Relaxed structures from a DFT study of these cases:
- a 2-atom In cluster on bare GaN(10-10)
- a single In adatom on bare GaN(10-10)
- a 3-atom In cluster on bare GaN(10-10)
- a 4-atom In cluster on bare GaN(10-10)

They can include metastable forms and reference structures, such as a clean host or a free molecule. Learned potentials proposed many of the starting structures, and made any amorphous part.

A slab (Ga48InN48, net moment 1 μB), relaxed in r2SCAN+rVV10 with the first 48 atoms held:
97
Lattice="10.8451 0 0 -4.9375 9.0948 0 0 0 27.6" pbc="T T F"
N 8.517 0.959 2
N 0.464 2.475 2
N 3.256 3.991 2
N 6.048 5.507 2
N -2.005 7.022 2
N 0.787 8.538 2
Ga 1.319 0.9 2.248
Ga 4.111 2.416 2.248
Ga 6.903 3.932 2.248
Ga -1.15 5.448 2.248
Ga 1.642 6.964 2.248
Ga 4.434 8.479 2.248
Ga 6.825 0.746 2.797
Ga -1.228 2.262 2.797
Ga 1.564 3.778 2.797
Ga 4.356 5.293 2.797
Ga -3.697 6.809 2.797
Ga -0.904 8.325 2.797
N 3.105 0.939 2.882
N 5.898 2.455 2.882
N -2.156 3.97 2.882
N 0.637 5.486 2.882
N 3.429 7.002 2.882
N -4.624 8.518 2.882
N 7.118 0.207 4.729
N -0.935 1.723 4.729
N 1.857 3.238 4.729
N 4.649 4.754 4.729
N -3.404 6.27 4.729
N -0.612 7.786 4.729
Ga -0.011 0.02 4.779
Ga 2.781 1.536 4.779
Ga 5.573 3.052 4.779
Ga -2.48 4.567 4.779
Ga 0.312 6.083 4.779
Ga 3.105 7.599 4.779
N 1.699 0.199 5.649
Ga 8.215 1.514 5.622
N 4.491 1.715 5.649
Ga 0.162 3.03 5.622
N 7.284 3.231 5.649
Ga 2.955 4.546 5.622
N -0.77 4.747 5.649
Ga 5.747 6.062 5.622
N 2.023 6.263 5.649
Ga -2.306 7.578 5.622
N 4.815 7.778 5.649
Ga 0.486 9.093 5.622
Ga 1.399 0.752 7.509
N 8.514 0.953 7.481
Ga 4.194 2.269 7.512
N 0.466 2.471 7.479
Ga 6.976 3.795 7.505
N 3.263 3.989 7.481
Ga -1.077 5.313 7.495
N 6.056 5.514 7.485
Ga 1.718 6.827 7.505
N -2.004 7.022 7.477
Ga 4.513 8.329 7.512
N 0.776 8.536 7.485
Ga 9.604 2.28 8.342
Ga 1.556 3.799 8.342
Ga 6.803 0.773 8.351
N 3.089 0.971 8.4
N 5.89 2.485 8.409
N -2.158 3.992 8.396
Ga 4.346 5.327 8.351
N 0.62 5.5 8.396
Ga -3.698 6.857 8.383
N 3.407 7.024 8.41
Ga -0.944 8.353 8.383
N 6.202 8.549 8.4
N 9.923 1.695 10.248
N 1.873 3.213 10.248
N -3.385 6.259 10.243
N -0.613 7.764 10.243
N 7.134 0.185 10.254
Ga 2.796 1.472 10.338
Ga 5.59 3.021 10.344
Ga 8.348 4.547 10.272
N 4.659 4.729 10.254
Ga 0.339 6.086 10.272
Ga 3.121 7.569 10.344
Ga -4.903 9.067 10.338
Ga 5.337 0.133 10.873
Ga 8.135 1.66 10.88
Ga 0.101 3.143 10.868
Ga 2.876 4.693 10.88
Ga 5.681 6.208 10.873
N 1.704 0.191 11.131
N 4.493 1.715 11.13
N 7.295 3.248 11.146
N -0.77 4.747 11.15
N 2.002 6.262 11.146
N 4.814 7.777 11.13
Ga -2.348 7.655 11.225
In -1.304 5.731 13.167

A slab (Ga48InN48, net moment 1 μB), relaxed in r2SCAN+rVV10 with the first 48 atoms held:
97
Lattice="10.8451 0 0 -4.9375 9.0948 0 0 0 27.6" pbc="T T F"
N 8.517 0.959 2
N 0.464 2.475 2
N 3.256 3.991 2
N 6.048 5.507 2
N -2.005 7.022 2
N 0.787 8.538 2
Ga 1.319 0.9 2.248
Ga 4.111 2.416 2.248
Ga 6.903 3.932 2.248
Ga -1.15 5.448 2.248
Ga 1.642 6.964 2.248
Ga 4.434 8.479 2.248
Ga 6.825 0.746 2.797
Ga -1.228 2.262 2.797
Ga 1.564 3.778 2.797
Ga 4.356 5.293 2.797
Ga -3.697 6.809 2.797
Ga -0.904 8.325 2.797
N 3.105 0.939 2.882
N 5.898 2.455 2.882
N -2.156 3.97 2.882
N 0.637 5.486 2.882
N 3.429 7.002 2.882
N -4.624 8.518 2.882
N 7.118 0.207 4.729
N -0.935 1.723 4.729
N 1.857 3.238 4.729
N 4.649 4.754 4.729
N -3.404 6.27 4.729
N -0.612 7.786 4.729
Ga -0.011 0.02 4.779
Ga 2.781 1.536 4.779
Ga 5.573 3.052 4.779
Ga -2.48 4.567 4.779
Ga 0.312 6.083 4.779
Ga 3.105 7.599 4.779
N 1.699 0.199 5.649
Ga 8.215 1.514 5.622
N 4.491 1.715 5.649
Ga 0.162 3.03 5.622
N 7.284 3.231 5.649
Ga 2.955 4.546 5.622
N -0.77 4.747 5.649
Ga 5.747 6.062 5.622
N 2.023 6.263 5.649
Ga -2.306 7.578 5.622
N 4.815 7.778 5.649
Ga 0.486 9.093 5.622
Ga 1.401 0.753 7.511
N 8.519 0.956 7.479
Ga 4.184 2.279 7.504
N 0.47 2.474 7.481
Ga 6.976 3.797 7.495
N 3.264 3.999 7.485
Ga -1.075 5.312 7.504
N 6.048 5.506 7.477
Ga 1.72 6.814 7.511
N -2.016 7.02 7.485
Ga 4.515 8.331 7.509
N 0.785 8.532 7.481
Ga 6.811 0.764 8.342
Ga -1.236 2.283 8.342
N 3.098 0.969 8.409
N 5.895 2.476 8.396
Ga 1.554 3.811 8.35
N 8.673 3.984 8.396
Ga 4.355 5.342 8.383
N 0.615 5.509 8.409
Ga 7.109 6.837 8.383
N 3.41 7.033 8.4
Ga -0.927 8.352 8.351
N -4.64 8.55 8.4
N 7.13 0.179 10.248
N -0.919 1.697 10.248
N 4.668 4.743 10.242
N 7.44 6.248 10.242
Ga 2.797 1.505 10.343
Ga 5.556 3.031 10.271
N 1.866 3.213 10.253
Ga -2.453 4.571 10.27
Ga 0.329 6.053 10.343
Ga 3.15 7.551 10.338
N -0.596 7.764 10.253
Ga 5.912 9.05 10.338
Ga 5.343 0.144 10.879
Ga 8.155 1.627 10.868
Ga 0.084 3.177 10.879
Ga 2.889 4.692 10.872
Ga -2.393 7.712 10.872
N 1.701 0.2 11.13
N 4.503 1.732 11.146
N 7.283 3.231 11.149
N -0.79 4.746 11.146
N 2.021 6.261 11.13
N 4.819 7.769 11.131
Ga 5.704 6.139 11.224
In 6.751 4.221 13.161

A slab (Ga48InN48, net moment 1 μB), relaxed in PBEsol with the first 48 atoms held:
97
Lattice="10.8451 0 0 -4.9375 9.0948 0 0 0 27.6" pbc="T T F"
N 8.517 0.959 2
N 0.464 2.475 2
N 3.256 3.991 2
N 6.048 5.507 2
N -2.005 7.022 2
N 0.787 8.538 2
Ga 1.319 0.9 2.248
Ga 4.111 2.416 2.248
Ga 6.903 3.932 2.248
Ga -1.15 5.448 2.248
Ga 1.642 6.964 2.248
Ga 4.434 8.479 2.248
Ga 6.825 0.746 2.797
Ga -1.228 2.262 2.797
Ga 1.564 3.778 2.797
Ga 4.356 5.293 2.797
Ga -3.697 6.809 2.797
Ga -0.904 8.325 2.797
N 3.105 0.939 2.882
N 5.898 2.455 2.882
N -2.156 3.97 2.882
N 0.637 5.486 2.882
N 3.429 7.002 2.882
N -4.624 8.518 2.882
N 7.118 0.207 4.729
N -0.935 1.723 4.729
N 1.857 3.238 4.729
N 4.649 4.754 4.729
N -3.404 6.27 4.729
N -0.612 7.786 4.729
Ga -0.011 0.02 4.779
Ga 2.781 1.536 4.779
Ga 5.573 3.052 4.779
Ga -2.48 4.567 4.779
Ga 0.312 6.083 4.779
Ga 3.105 7.599 4.779
N 1.699 0.199 5.649
Ga 8.215 1.514 5.622
N 4.491 1.715 5.649
Ga 0.162 3.03 5.622
N 7.284 3.231 5.649
Ga 2.955 4.546 5.622
N -0.77 4.747 5.649
Ga 5.747 6.062 5.622
N 2.023 6.263 5.649
Ga -2.306 7.578 5.622
N 4.815 7.778 5.649
Ga 0.486 9.093 5.622
Ga 1.399 0.752 7.513
N 8.515 0.953 7.484
Ga 4.194 2.268 7.516
N 0.465 2.472 7.483
Ga 6.976 3.794 7.509
N 3.262 3.989 7.485
Ga -1.077 5.313 7.499
N 6.056 5.514 7.488
Ga 1.718 6.827 7.509
N -2.005 7.023 7.481
Ga 4.513 8.329 7.516
N 0.777 8.536 7.488
Ga 6.803 0.773 8.359
N 3.088 0.972 8.41
Ga 9.603 2.28 8.351
N 5.89 2.486 8.419
Ga 1.556 3.8 8.351
N -2.158 3.994 8.407
Ga 4.346 5.326 8.359
N 0.618 5.502 8.407
Ga -3.699 6.856 8.39
N 3.407 7.025 8.419
Ga -0.943 8.353 8.39
N -4.642 8.55 8.41
N 7.135 0.185 10.265
Ga 2.797 1.472 10.348
N 9.922 1.694 10.259
N 1.874 3.212 10.259
Ga 8.347 4.548 10.284
N 4.658 4.728 10.265
Ga 0.339 6.088 10.284
N -3.384 6.262 10.254
N -0.616 7.765 10.254
Ga -4.904 9.067 10.348
Ga 5.589 3.021 10.354
Ga 3.122 7.569 10.354
Ga 5.334 0.139 10.878
Ga 8.132 1.667 10.886
Ga 0.099 3.147 10.874
Ga 2.873 4.699 10.886
Ga 5.678 6.213 10.878
N 1.701 0.196 11.152
N 4.49 1.72 11.154
N 7.291 3.254 11.17
N -0.772 4.751 11.172
N 1.999 6.269 11.17
Ga -2.351 7.66 11.234
N 4.811 7.782 11.154
In -1.31 5.743 13.182

A slab (Ga48InN48, net moment 1 μB), relaxed in rev-vdW-DF2 with the first 48 atoms held:
97
Lattice="10.8451 0 0 -4.9375 9.0948 0 0 0 27.6" pbc="T T F"
N 8.517 0.959 2
N 0.464 2.475 2
N 3.256 3.991 2
N 6.048 5.507 2
N -2.005 7.022 2
N 0.787 8.538 2
Ga 1.319 0.9 2.248
Ga 4.111 2.416 2.248
Ga 6.903 3.932 2.248
Ga -1.15 5.448 2.248
Ga 1.642 6.964 2.248
Ga 4.434 8.479 2.248
Ga 6.825 0.746 2.797
Ga -1.228 2.262 2.797
Ga 1.564 3.778 2.797
Ga 4.356 5.293 2.797
Ga -3.697 6.809 2.797
Ga -0.904 8.325 2.797
N 3.105 0.939 2.882
N 5.898 2.455 2.882
N -2.156 3.97 2.882
N 0.637 5.486 2.882
N 3.429 7.002 2.882
N -4.624 8.518 2.882
N 7.118 0.207 4.729
N -0.935 1.723 4.729
N 1.857 3.238 4.729
N 4.649 4.754 4.729
N -3.404 6.27 4.729
N -0.612 7.786 4.729
Ga -0.011 0.02 4.779
Ga 2.781 1.536 4.779
Ga 5.573 3.052 4.779
Ga -2.48 4.567 4.779
Ga 0.312 6.083 4.779
Ga 3.105 7.599 4.779
N 1.699 0.199 5.649
Ga 8.215 1.514 5.622
N 4.491 1.715 5.649
Ga 0.162 3.03 5.622
N 7.284 3.231 5.649
Ga 2.955 4.546 5.622
N -0.77 4.747 5.649
Ga 5.747 6.062 5.622
N 2.023 6.263 5.649
Ga -2.306 7.578 5.622
N 4.815 7.778 5.649
Ga 0.486 9.093 5.622
Ga 1.401 0.749 7.531
N 8.514 0.954 7.498
Ga 4.195 2.265 7.534
N 0.465 2.472 7.497
Ga 6.977 3.791 7.527
N 3.262 3.99 7.498
Ga -1.075 5.309 7.518
N 6.055 5.515 7.503
Ga 1.72 6.824 7.527
N -2.005 7.023 7.496
Ga 4.515 8.326 7.534
N 0.776 8.537 7.503
Ga 6.806 0.769 8.392
N 3.09 0.971 8.448
Ga 9.605 2.277 8.384
Ga 1.558 3.796 8.383
N -2.159 3.994 8.444
Ga 4.348 5.322 8.392
N 0.619 5.502 8.444
Ga -3.696 6.85 8.426
Ga -0.939 8.347 8.426
N 6.203 8.548 8.448
N 5.89 2.486 8.458
N 3.407 7.026 8.458
N 7.134 0.183 10.309
N 9.921 1.69 10.301
N 1.878 3.211 10.301
Ga 8.355 4.542 10.338
N 4.66 4.728 10.309
Ga 0.339 6.078 10.338
N -3.379 6.26 10.304
N -0.617 7.76 10.304
Ga 2.801 1.469 10.4
Ga 5.592 3.017 10.41
Ga 3.124 7.565 10.41
Ga -4.903 9.062 10.4
Ga 5.338 0.127 10.965
Ga 8.137 1.656 10.974
Ga 0.109 3.128 10.959
Ga 2.879 4.689 10.974
Ga 5.686 6.203 10.965
N 1.696 0.204 11.23
N 4.491 1.72 11.232
N 7.292 3.256 11.247
N -0.767 4.742 11.246
N 1.997 6.269 11.247
N 4.811 7.781 11.232
Ga -2.349 7.655 11.317
In -1.292 5.71 13.313

A slab (Ga48In2N48), relaxed in r2SCAN+rVV10 with the first 48 atoms held:
98
Lattice="10.8451 0 0 -4.9375 9.0948 0 0 0 27.6" pbc="T T F"
N 8.517 0.959 2
N 0.464 2.475 2
N 3.256 3.991 2
N 6.048 5.507 2
N -2.005 7.022 2
N 0.787 8.538 2
Ga 1.319 0.9 2.248
Ga 4.111 2.416 2.248
Ga 6.903 3.932 2.248
Ga -1.15 5.448 2.248
Ga 1.642 6.964 2.248
Ga 4.434 8.479 2.248
Ga 6.825 0.746 2.797
Ga -1.228 2.262 2.797
Ga 1.564 3.778 2.797
Ga 4.356 5.293 2.797
Ga -3.697 6.809 2.797
Ga -0.904 8.325 2.797
N 3.105 0.939 2.882
N 5.898 2.455 2.882
N -2.156 3.97 2.882
N 0.637 5.486 2.882
N 3.429 7.002 2.882
N -4.624 8.518 2.882
N 7.118 0.207 4.729
N -0.935 1.723 4.729
N 1.857 3.238 4.729
N 4.649 4.754 4.729
N -3.404 6.27 4.729
N -0.612 7.786 4.729
Ga -0.011 0.02 4.779
Ga 2.781 1.536 4.779
Ga 5.573 3.052 4.779
Ga -2.48 4.567 4.779
Ga 0.312 6.083 4.779
Ga 3.105 7.599 4.779
N 1.699 0.199 5.649
Ga 8.215 1.514 5.622
N 4.491 1.715 5.649
Ga 0.162 3.03 5.622
N 7.284 3.231 5.649
Ga 2.955 4.546 5.622
N -0.77 4.747 5.649
Ga 5.747 6.062 5.622
N 2.023 6.263 5.649
Ga -2.306 7.578 5.622
N 4.815 7.778 5.649
Ga 0.486 9.093 5.622
Ga 1.397 0.768 7.493
N 8.515 0.957 7.478
Ga 4.189 2.266 7.511
N 0.452 2.473 7.486
Ga 6.977 3.787 7.508
N 3.257 3.987 7.483
Ga -1.066 5.302 7.51
N 6.05 5.507 7.478
Ga 1.718 6.832 7.51
N -1.994 7.02 7.474
Ga 4.501 8.341 7.49
N 0.788 8.546 7.488
Ga 1.544 3.808 8.347
Ga 4.346 5.32 8.345
Ga 6.818 0.79 8.383
N 3.08 0.957 8.411
Ga 9.573 2.292 8.377
N 5.875 2.485 8.405
N 8.671 4.001 8.395
N 0.632 5.517 8.407
Ga -3.685 6.827 8.353
N 3.428 7.033 8.418
Ga -0.925 8.346 8.371
N 6.209 8.526 8.37
Ga 0.027 0.017 10.198
N 7.133 0.202 10.248
N 9.905 1.692 10.248
N -3.381 6.253 10.225
Ga 2.801 1.496 10.322
Ga 5.605 3.01 10.338
N 1.877 3.213 10.251
Ga 8.368 4.511 10.327
N 4.662 4.741 10.254
Ga 0.335 6.059 10.338
Ga 3.095 7.589 10.312
N -0.601 7.762 10.25
Ga 5.352 0.139 10.874
Ga 0.075 3.168 10.854
Ga 2.874 4.693 10.876
Ga 5.704 6.181 10.872
N 1.672 0.182 11.12
N 4.481 1.711 11.14
N 7.272 3.238 11.136
N -0.771 4.747 11.111
Ga -2.3 7.598 11.112
Ga 8.136 1.607 11.216
N 2.035 6.277 11.154
N 4.839 7.804 11.181
In 9.516 0.137 13.014
In -3.498 8.418 13.322

A slab (Ga48In2N48), relaxed in r2SCAN+rVV10 with the first 48 atoms held:
98
Lattice="10.8451 0 0 -4.9375 9.0948 0 0 0 27.6" pbc="T T F"
N 8.517 0.959 2
N 0.464 2.475 2
N 3.256 3.991 2
N 6.048 5.507 2
N -2.005 7.022 2
N 0.787 8.538 2
Ga 1.319 0.9 2.248
Ga 4.111 2.416 2.248
Ga 6.903 3.932 2.248
Ga -1.15 5.448 2.248
Ga 1.642 6.964 2.248
Ga 4.434 8.479 2.248
Ga 6.825 0.746 2.797
Ga -1.228 2.262 2.797
Ga 1.564 3.778 2.797
Ga 4.356 5.293 2.797
Ga -3.697 6.809 2.797
Ga -0.904 8.325 2.797
N 3.105 0.939 2.882
N 5.898 2.455 2.882
N -2.156 3.97 2.882
N 0.637 5.486 2.882
N 3.429 7.002 2.882
N -4.624 8.518 2.882
N 7.118 0.207 4.729
N -0.935 1.723 4.729
N 1.857 3.238 4.729
N 4.649 4.754 4.729
N -3.404 6.27 4.729
N -0.612 7.786 4.729
Ga -0.011 0.02 4.779
Ga 2.781 1.536 4.779
Ga 5.573 3.052 4.779
Ga -2.48 4.567 4.779
Ga 0.312 6.083 4.779
Ga 3.105 7.599 4.779
N 1.699 0.199 5.649
Ga 8.215 1.514 5.622
N 4.491 1.715 5.649
Ga 0.162 3.03 5.622
N 7.284 3.231 5.649
Ga 2.955 4.546 5.622
N -0.77 4.747 5.649
Ga 5.747 6.062 5.622
N 2.023 6.263 5.649
Ga -2.306 7.578 5.622
N 4.815 7.778 5.649
Ga 0.486 9.093 5.622
Ga 1.39 0.773 7.492
N 8.524 0.967 7.48
Ga 4.188 2.276 7.506
N 0.453 2.474 7.48
Ga 6.984 3.78 7.511
N 3.242 3.985 7.485
Ga -1.067 5.297 7.511
N 6.047 5.5 7.48
Ga 1.718 6.823 7.506
N -1.999 7.021 7.48
Ga 4.503 8.35 7.492
N 0.799 8.547 7.485
Ga 4.338 5.308 8.344
Ga -3.701 6.818 8.339
Ga -0.906 8.349 8.344
Ga 6.831 0.796 8.381
N 3.083 0.951 8.401
Ga -1.251 2.303 8.41
N 5.873 2.483 8.406
Ga 1.52 3.8 8.382
N -2.176 4.007 8.398
N 0.626 5.522 8.405
N 3.43 7.027 8.4
N -4.63 8.528 8.393
Ga -0.018 0.032 10.225
N 7.135 0.197 10.245
N -0.933 1.718 10.24
N 1.857 3.219 10.248
Ga 2.813 1.542 10.279
Ga 5.62 3.005 10.346
Ga -2.434 4.483 10.342
N 4.665 4.727 10.254
Ga 0.326 6.02 10.345
N -3.389 6.242 10.252
Ga 3.082 7.576 10.278
N -0.599 7.76 10.254
Ga 5.36 0.145 10.873
Ga 2.869 4.681 10.872
Ga 5.685 6.174 10.873
Ga -2.366 7.691 10.872
N 4.476 1.71 11.144
N 7.289 3.218 11.136
N -0.762 4.735 11.136
N 2.035 6.273 11.144
N 1.692 0.201 11.153
Ga 8.186 1.596 11.209
Ga 0.111 3.101 11.204
N 4.817 7.784 11.155
In 1.039 1.178 13.131
In 4.34 8.864 13.134

A slab (Ga48In2N48), relaxed in PBEsol with the first 48 atoms held:
98
Lattice="10.8451 0 0 -4.9375 9.0948 0 0 0 27.6" pbc="T T F"
N 8.517 0.959 2
N 0.464 2.475 2
N 3.256 3.991 2
N 6.048 5.507 2
N -2.005 7.022 2
N 0.787 8.538 2
Ga 1.319 0.9 2.248
Ga 4.111 2.416 2.248
Ga 6.903 3.932 2.248
Ga -1.15 5.448 2.248
Ga 1.642 6.964 2.248
Ga 4.434 8.479 2.248
Ga 6.825 0.746 2.797
Ga -1.228 2.262 2.797
Ga 1.564 3.778 2.797
Ga 4.356 5.293 2.797
Ga -3.697 6.809 2.797
Ga -0.904 8.325 2.797
N 3.105 0.939 2.882
N 5.898 2.455 2.882
N -2.156 3.97 2.882
N 0.637 5.486 2.882
N 3.429 7.002 2.882
N -4.624 8.518 2.882
N 7.118 0.207 4.729
N -0.935 1.723 4.729
N 1.857 3.238 4.729
N 4.649 4.754 4.729
N -3.404 6.27 4.729
N -0.612 7.786 4.729
Ga -0.011 0.02 4.779
Ga 2.781 1.536 4.779
Ga 5.573 3.052 4.779
Ga -2.48 4.567 4.779
Ga 0.312 6.083 4.779
Ga 3.105 7.599 4.779
N 1.699 0.199 5.649
Ga 8.215 1.514 5.622
N 4.491 1.715 5.649
Ga 0.162 3.03 5.622
N 7.284 3.231 5.649
Ga 2.955 4.546 5.622
N -0.77 4.747 5.649
Ga 5.747 6.062 5.622
N 2.023 6.263 5.649
Ga -2.306 7.578 5.622
N 4.815 7.778 5.649
Ga 0.486 9.093 5.622
Ga 1.397 0.767 7.499
N 8.514 0.958 7.482
Ga 4.189 2.265 7.516
N 0.453 2.473 7.488
Ga 6.977 3.786 7.511
N 3.257 3.987 7.486
Ga -1.066 5.301 7.514
N 6.05 5.507 7.48
Ga 1.718 6.832 7.515
N -1.994 7.021 7.477
Ga 4.501 8.341 7.496
N 0.788 8.547 7.492
Ga 6.819 0.789 8.392
N 3.079 0.958 8.421
Ga 9.574 2.292 8.384
N 5.875 2.486 8.414
Ga 1.544 3.807 8.356
N 8.671 4.002 8.404
Ga 4.346 5.32 8.354
N 0.631 5.518 8.416
Ga -3.686 6.826 8.361
N 3.428 7.034 8.428
Ga -0.925 8.345 8.38
N 6.209 8.526 8.38
Ga 0.028 0.017 10.215
N -3.38 6.251 10.233
N 7.134 0.202 10.26
Ga 2.801 1.495 10.335
N 9.904 1.692 10.257
Ga 5.607 3.01 10.35
N 1.878 3.212 10.262
Ga 8.369 4.509 10.338
N 4.664 4.739 10.265
Ga 0.335 6.059 10.349
Ga 3.094 7.588 10.326
N -0.603 7.761 10.263
Ga 5.349 0.144 10.879
Ga 0.072 3.173 10.858
Ga 2.872 4.698 10.881
Ga 5.703 6.186 10.883
N 1.67 0.186 11.145
N -0.773 4.751 11.135
Ga -2.305 7.599 11.125
Ga 8.139 1.607 11.228
N 4.479 1.716 11.162
N 7.271 3.241 11.16
N 2.031 6.28 11.176
N 4.836 7.807 11.2
In 9.52 0.15 13.034
In -3.515 8.398 13.346

A slab (Ga48In2N48), relaxed in rev-vdW-DF2 with the first 48 atoms held:
98
Lattice="10.8451 0 0 -4.9375 9.0948 0 0 0 27.6" pbc="T T F"
N 8.517 0.959 2
N 0.464 2.475 2
N 3.256 3.991 2
N 6.048 5.507 2
N -2.005 7.022 2
N 0.787 8.538 2
Ga 1.319 0.9 2.248
Ga 4.111 2.416 2.248
Ga 6.903 3.932 2.248
Ga -1.15 5.448 2.248
Ga 1.642 6.964 2.248
Ga 4.434 8.479 2.248
Ga 6.825 0.746 2.797
Ga -1.228 2.262 2.797
Ga 1.564 3.778 2.797
Ga 4.356 5.293 2.797
Ga -3.697 6.809 2.797
Ga -0.904 8.325 2.797
N 3.105 0.939 2.882
N 5.898 2.455 2.882
N -2.156 3.97 2.882
N 0.637 5.486 2.882
N 3.429 7.002 2.882
N -4.624 8.518 2.882
N 7.118 0.207 4.729
N -0.935 1.723 4.729
N 1.857 3.238 4.729
N 4.649 4.754 4.729
N -3.404 6.27 4.729
N -0.612 7.786 4.729
Ga -0.011 0.02 4.779
Ga 2.781 1.536 4.779
Ga 5.573 3.052 4.779
Ga -2.48 4.567 4.779
Ga 0.312 6.083 4.779
Ga 3.105 7.599 4.779
N 1.699 0.199 5.649
Ga 8.215 1.514 5.622
N 4.491 1.715 5.649
Ga 0.162 3.03 5.622
N 7.284 3.231 5.649
Ga 2.955 4.546 5.622
N -0.77 4.747 5.649
Ga 5.747 6.062 5.622
N 2.023 6.263 5.649
Ga -2.306 7.578 5.622
N 4.815 7.778 5.649
Ga 0.486 9.093 5.622
Ga 1.398 0.763 7.518
N 8.515 0.958 7.496
Ga 4.19 2.261 7.535
N 0.452 2.473 7.503
Ga 6.979 3.783 7.53
N 3.256 3.987 7.5
Ga -1.065 5.298 7.532
N 6.05 5.508 7.496
Ga 1.72 6.828 7.534
N -1.995 7.021 7.491
Ga 4.505 8.338 7.515
N 0.788 8.547 7.505
Ga 6.821 0.783 8.424
Ga 9.579 2.286 8.419
Ga 1.547 3.802 8.389
N 8.671 4 8.442
Ga 4.347 5.316 8.387
Ga -3.685 6.823 8.396
Ga -0.922 8.342 8.411
N 6.208 8.528 8.424
N 3.079 0.957 8.46
N 5.876 2.485 8.452
N 0.632 5.516 8.453
N 3.428 7.034 8.466
Ga 0.03 0.009 10.277
N 7.138 0.204 10.307
N 9.899 1.689 10.307
N 1.878 3.211 10.308
N 4.662 4.738 10.308
N -3.378 6.253 10.28
N -0.6 7.76 10.304
Ga 2.799 1.487 10.392
Ga 5.605 3.006 10.401
Ga 8.371 4.508 10.387
Ga 0.339 6.055 10.401
Ga 3.101 7.585 10.38
Ga 0.076 3.162 10.943
Ga 5.356 0.133 10.964
Ga 2.876 4.688 10.972
Ga 5.71 6.172 10.969
N 1.67 0.182 11.227
N 4.478 1.714 11.237
N 7.266 3.25 11.234
N -0.773 4.752 11.209
Ga -2.296 7.591 11.196
Ga 8.138 1.607 11.3
N 2.032 6.283 11.254
N 4.838 7.802 11.28
In 9.499 0.126 13.167
In -3.466 8.404 13.476

A slab (Ga48In3N48, net moment 1 μB), relaxed in r2SCAN+rVV10 with the first 48 atoms held:
99
Lattice="10.8451 0 0 -4.9375 9.0948 0 0 0 27.6" pbc="T T F"
N 8.517 0.959 2
N 0.464 2.475 2
N 3.256 3.991 2
N 6.048 5.507 2
N -2.005 7.022 2
N 0.787 8.538 2
Ga 1.319 0.9 2.248
Ga 4.111 2.416 2.248
Ga 6.903 3.932 2.248
Ga -1.15 5.448 2.248
Ga 1.642 6.964 2.248
Ga 4.434 8.479 2.248
Ga 6.825 0.746 2.797
Ga -1.228 2.262 2.797
Ga 1.564 3.778 2.797
Ga 4.356 5.293 2.797
Ga -3.697 6.809 2.797
Ga -0.904 8.325 2.797
N 3.105 0.939 2.882
N 5.898 2.455 2.882
N -2.156 3.97 2.882
N 0.637 5.486 2.882
N 3.429 7.002 2.882
N -4.624 8.518 2.882
N 7.118 0.207 4.729
N -0.935 1.723 4.729
N 1.857 3.238 4.729
N 4.649 4.754 4.729
N -3.404 6.27 4.729
N -0.612 7.786 4.729
Ga -0.011 0.02 4.779
Ga 2.781 1.536 4.779
Ga 5.573 3.052 4.779
Ga -2.48 4.567 4.779
Ga 0.312 6.083 4.779
Ga 3.105 7.599 4.779
N 1.699 0.199 5.649
Ga 8.215 1.514 5.622
N 4.491 1.715 5.649
Ga 0.162 3.03 5.622
N 7.284 3.231 5.649
Ga 2.955 4.546 5.622
N -0.77 4.747 5.649
Ga 5.747 6.062 5.622
N 2.023 6.263 5.649
Ga -2.306 7.578 5.622
N 4.815 7.778 5.649
Ga 0.486 9.093 5.622
Ga 1.402 0.767 7.497
N 8.514 0.955 7.473
Ga 4.186 2.271 7.516
N 0.459 2.475 7.484
Ga 6.97 3.793 7.493
N 3.264 3.995 7.49
Ga -1.068 5.309 7.504
N 6.047 5.506 7.47
Ga 1.716 6.826 7.512
N -2.003 7.021 7.476
Ga 4.501 8.338 7.489
N 0.788 8.546 7.489
Ga 6.825 0.783 8.382
N 3.084 0.961 8.426
Ga 9.583 2.279 8.368
N 5.888 2.486 8.41
Ga 1.551 3.807 8.35
N 8.669 3.987 8.381
Ga 4.361 5.333 8.379
N 0.624 5.512 8.414
Ga 7.135 6.824 8.366
N 3.422 7.035 8.409
Ga -0.927 8.346 8.366
N 6.207 8.533 8.362
N 7.135 0.212 10.248
N 9.906 1.698 10.233
Ga -2.464 4.538 10.25
N 7.444 6.247 10.201
Ga -4.918 9.091 10.199
Ga 5.582 3.021 10.301
N 1.874 3.213 10.262
N 4.677 4.755 10.258
Ga 0.333 6.057 10.349
Ga 3.107 7.584 10.298
N -0.597 7.765 10.254
Ga 2.792 1.492 10.353
Ga 5.356 0.143 10.874
Ga 0.072 3.167 10.853
Ga 2.891 4.696 10.873
Ga -2.33 7.609 11.037
N 1.661 0.168 11.138
N -0.794 4.743 11.126
N 2.036 6.275 11.145
N 4.825 7.811 11.148
N 4.493 1.722 11.153
N 7.287 3.242 11.174
Ga 5.741 6.129 11.172
Ga 8.184 1.553 11.253
In 9.536 0.02 13.016
In 6.943 4.291 13.156
In -3.565 8.092 13.383
